Relaxed structures: Pnma CaZrO3(010) on P4mm BaTiO3(100)

1 cell of CaZrO3(010) on 2 of BaTiO3(100), with [001] along [011]; the film is strained by +1.9% and −1.9% in the plane and +0.1% along its normal. The learned potential PET-MAD placed the film on the substrate, for up to three pairs of terminations. DFT then relaxed up to 6 Å on each side of the interface, with the rest of the substrate held and the rest of the film rigid, and the same atoms of each slab alone.

The strained slab of Pnma CaZrO3(010) alone (10 Ca, 30 O and 10 Zr atoms), relaxed in r2SCAN+rVV10:
50
Lattice="3.9762 4.0379 0 -3.9762 4.0379 0 0 0 32" pbc="T T F"
O 2.204 2.525 6.823
O 1.469 5.813 6.823
Ca 0.391 3.884 7.001
Ca 0.147 7.66 7.008
O 0.039 1.427 8.369
O -1.448 3.973 8.371
Zr -1.912 1.955 8.766
Zr -1.95 5.955 8.763
O 1.536 3.978 9.168
O 0.038 6.498 9.177
O -1.353 2.205 10.799
Ca 3.8 4.118 10.805
Ca -0.11 4.179 10.81
O -2.2 5.402 10.799
O 0.052 6.407 12.334
O 1.632 3.967 12.351
Zr -1.938 5.987 12.791
Zr 2.038 5.987 12.791
O 0.048 1.531 13.249
O -1.536 3.969 13.234
O 2.299 2.538 14.793
Ca 0.193 3.743 14.793
Ca -3.694 3.823 14.792
O 1.451 5.722 14.793
O 0.049 1.53 16.337
O -1.534 3.969 16.354
Zr -1.938 5.987 16.795
Zr 2.039 5.987 16.795
O 1.635 3.966 17.239
O 0.053 6.403 17.255
O -1.348 2.214 18.797
Ca 3.795 4.114 18.797
Ca -0.093 4.196 18.797
O -2.198 5.399 18.797
O 0.052 6.407 20.342
O 1.632 3.967 20.358
Zr -1.948 5.997 20.787
Zr 2.03 6.008 20.787
O -1.542 3.977 21.247
O 0.043 1.551 21.285
O 2.341 2.536 22.794
O 1.425 5.725 22.795
Ca 0.125 3.725 22.914
Ca -3.684 3.917 22.919
O -1.714 4.021 24.348
O 0.007 1.728 24.371
Zr 1.945 5.9 24.706
Zr -1.848 6.065 24.706
O 1.562 3.982 25.063
O 0.04 6.474 25.182

The interface (10 Ba, 10 Ca, 60 O, 10 Ti and 10 Zr atoms), relaxed in r2SCAN+rVV10:
100
Lattice="3.9762 4.0379 0 -3.9762 4.0379 0 0 0 51.2" pbc="T T F"
O 0.096 1.929 6.566
O -1.941 3.887 6.588
O 2.035 3.887 6.588
O 0.096 5.967 6.566
Ti -2.064 2.096 6.698
Ti 1.912 2.096 6.698
Ba -0.019 4.047 8.499
Ba 3.957 4.047 8.499
O -1.966 6.004 8.579
O 2.011 6.004 8.579
O 0.048 1.962 10.566
Ti -2.057 2.101 10.584
Ti 1.919 2.101 10.584
O -1.969 3.935 10.569
O 2.007 3.935 10.569
O 0.048 6 10.566
Ba 0 0.013 12.552
Ba 0 4.051 12.552
O -1.988 6.012 12.552
O 1.988 6.012 12.552
O 0 1.974 14.54
Ti -1.988 2.087 14.54
Ti 1.988 2.087 14.54
O -1.988 3.953 14.54
O 1.988 3.953 14.54
O 0 6.012 14.54
Ba 0 0.013 16.528
Ba 0 4.051 16.528
O -1.988 6.012 16.528
O 1.988 6.012 16.528
O 0 1.974 18.516
Ti -1.988 2.087 18.516
Ti 1.988 2.087 18.516
O -1.988 3.953 18.516
O 1.988 3.953 18.516
O 0 6.012 18.516
Ba -0.008 0.017 20.491
Ba -0.014 4.049 20.49
O -1.986 6.003 20.498
O 2.006 6.015 20.499
O 0.042 1.966 22.52
Ti 1.935 2.104 22.497
O -1.97 3.944 22.516
O 1.98 3.955 22.461
O 0.033 6.032 22.457
Ti 1.916 6.121 22.497
Ba -0.027 4.043 24.437
Ba 3.958 4.051 24.438
O 1.943 5.942 24.477
O -1.892 6.07 24.475
O 0.035 2.466 26.46
O -2.42 3.99 26.477
Zr -1.914 1.983 26.676
Zr -1.974 5.962 26.676
O 2.41 3.992 26.965
O 0.032 5.615 26.986
Ca 0.231 3.824 28.604
Ca 0.2 7.83 28.613
O 1.488 1.727 28.669
O -1.706 2.487 28.672
O 2.474 3.97 30.219
O 0.04 5.53 30.2
Zr -1.937 6.003 30.67
Zr 2.019 5.979 30.671
O 0.046 2.361 31.121
O -2.349 3.965 31.096
Ca -0.1 0.15 32.661
Ca -0.188 4.106 32.661
O 1.771 5.391 32.661
O -1.355 6.244 32.661
O 0.045 2.362 34.206
O -2.352 3.96 34.223
Zr -1.945 5.98 34.663
Zr 2.031 5.98 34.663
O 2.433 3.962 35.106
O 0.041 5.561 35.121
O 1.444 1.677 36.665
O -1.685 2.53 36.665
Ca 0.275 3.815 36.664
Ca 0.186 7.773 36.665
O 2.436 3.962 38.226
O 0.042 5.56 38.209
Zr -1.944 5.979 38.667
Zr 2.032 5.98 38.667
O 0.046 2.358 39.127
O -2.348 3.959 39.111
Ca -0.123 0.126 40.646
Ca -0.175 4.118 40.649
O 1.773 5.392 40.652
O -1.357 6.233 40.651
O 0.025 2.474 42.289
O -2.46 3.98 42.295
Zr -1.925 5.993 42.692
Zr 2.016 5.956 42.696
O 2.515 3.976 43.081
O 0.027 5.469 43.084
Ca 0.128 3.624 44.451
Ca -3.597 3.891 44.456
O 1.46 1.782 44.638
O -1.788 2.521 44.639

The strained slab of Pnma CaZrO3(010) alone (10 Ca, 30 O and 10 Zr atoms), relaxed in r2SCAN+rVV10:
50
Lattice="3.9762 4.0379 0 -3.9762 4.0379 0 0 0 32" pbc="T T F"
O 0.041 2.412 6.794
O -2.398 3.977 6.937
Zr -1.844 2.024 7.302
Zr -2.035 5.897 7.301
O 0.008 5.775 7.636
O 2.246 4.015 7.664
Ca 0.3 3.93 9.074
Ca 0.114 7.747 9.081
O 1.42 1.672 9.211
O -1.618 2.527 9.212
O 0.046 5.603 10.711
O 2.419 3.967 10.752
Zr -1.95 5.999 11.221
Zr 2.031 5.992 11.223
O 0.051 2.309 11.72
O -2.293 3.963 11.682
Ca -0.099 0.15 13.202
Ca -0.187 4.106 13.202
O 1.772 5.391 13.203
O -1.354 6.244 13.203
O 0.046 2.362 14.748
O -2.35 3.959 14.764
Zr -1.943 5.979 15.204
Zr 2.032 5.98 15.204
O 2.434 3.962 15.648
O 0.042 5.561 15.663
O 1.445 1.676 17.207
O -1.683 2.53 17.207
Ca 0.277 3.815 17.206
Ca 0.187 7.773 17.206
O 2.437 3.962 18.767
O 0.043 5.56 18.75
Zr -1.943 5.979 19.209
Zr 2.033 5.979 19.208
O 0.048 2.358 19.669
O -2.346 3.959 19.652
Ca -0.121 0.126 21.187
Ca -0.174 4.118 21.191
O 1.774 5.392 21.193
O -1.355 6.233 21.193
O 0.027 2.474 22.83
O -2.459 3.98 22.837
Zr -1.924 5.992 23.233
Zr 2.017 5.956 23.237
O 2.516 3.976 23.622
O 0.028 5.468 23.626
Ca 0.129 3.624 24.992
Ca -3.596 3.891 24.998
O 1.461 1.782 25.18
O -1.786 2.521 25.181

The interface (10 Ba, 10 Ca, 60 O, 10 Ti and 10 Zr atoms), relaxed in r2SCAN+rVV10:
100
Lattice="3.9762 4.0379 0 -3.9762 4.0379 0 0 0 51.2" pbc="T T F"
O -1.995 6.006 6.53
O 1.981 6.006 6.53
Ba 0.01 0.02 6.575
Ba 0.01 4.058 6.575
O -0.008 1.98 8.441
Ti -1.972 2.074 8.423
Ti 2.004 2.074 8.423
O -1.99 3.969 8.433
O 1.986 3.969 8.433
O -0.008 6.018 8.441
Ba 0.004 0.014 10.481
Ba 0.004 4.052 10.481
O -1.99 6.01 10.47
O 1.986 6.01 10.47
O 0 1.974 12.441
Ti -1.988 2.087 12.441
Ti 1.988 2.087 12.441
O -1.988 3.953 12.441
O 1.988 3.953 12.441
O 0 6.012 12.441
Ba 0 0.013 14.429
Ba 0 4.051 14.429
O -1.988 6.012 14.429
O 1.988 6.012 14.429
O 0 1.974 16.417
Ti -1.988 2.087 16.417
Ti 1.988 2.087 16.417
O -1.988 3.953 16.417
O 1.988 3.953 16.417
O 0 6.012 16.417
Ba 0 0.013 18.405
Ba 0 4.051 18.405
O -1.988 6.012 18.405
O 1.988 6.012 18.405
O 0.04 1.969 20.404
Ti -2.045 2.099 20.393
Ti 1.932 2.1 20.384
O -1.971 3.941 20.388
O 2.004 3.942 20.381
O 0.039 6.007 20.401
Ba -0.009 0.026 22.403
Ba -0.003 4.066 22.41
O -1.971 5.998 22.372
O 1.995 5.985 22.38
O -1.985 3.897 24.225
Ti -1.984 2.159 24.339
Ti 1.985 2.155 24.314
O 2.003 3.904 24.277
O -0.008 1.897 24.496
O 0.018 5.949 24.523
O -1.984 5.751 26.22
O 2.008 5.965 26.385
Zr 0.018 1.583 26.702
Zr -0.02 5.614 26.701
O 0.269 3.699 26.941
O 0.021 7.704 27.28
O 0.092 1.949 28.732
Ca 1.983 3.402 28.664
Ca -1.933 3.509 28.718
O -0.729 5.472 28.712
O 1.829 5.124 30.201
O 0.393 7.617 30.384
Zr -0.168 1.536 30.728
Zr -0.137 5.636 30.711
O 1.839 2.005 31.149
O -0.568 3.578 31.096
O -0.427 0.946 32.713
Ca 1.59 3.7 32.712
Ca -2.298 3.781 32.712
O 0.423 5.838 32.713
O 1.823 1.955 34.258
O -0.573 3.553 34.274
Zr -0.167 1.535 34.715
Zr -0.167 5.573 34.715
O 1.819 5.154 35.173
O 0.235 7.593 35.158
O 0.094 2.124 36.717
Ca -2.012 3.329 36.716
Ca 2.054 3.408 36.716
O -0.754 5.308 36.717
O 1.82 5.153 38.26
O 0.237 7.593 38.277
Zr -0.166 1.535 38.718
Zr -0.166 5.572 38.719
O 1.825 1.951 39.179
O -0.57 3.552 39.163
O -0.425 0.948 40.703
Ca 1.603 3.711 40.701
Ca -2.32 3.757 40.697
O 0.422 5.826 40.703
O 1.804 2.067 42.34
O -0.681 3.573 42.347
Zr -0.182 1.511 42.747
Zr -0.147 5.586 42.744
O 1.805 5.062 43.136
O 0.317 7.607 43.132
Ca 1.906 3.217 44.502
Ca -1.819 3.484 44.508
O -0.009 2.114 44.691
O -0.738 5.413 44.69
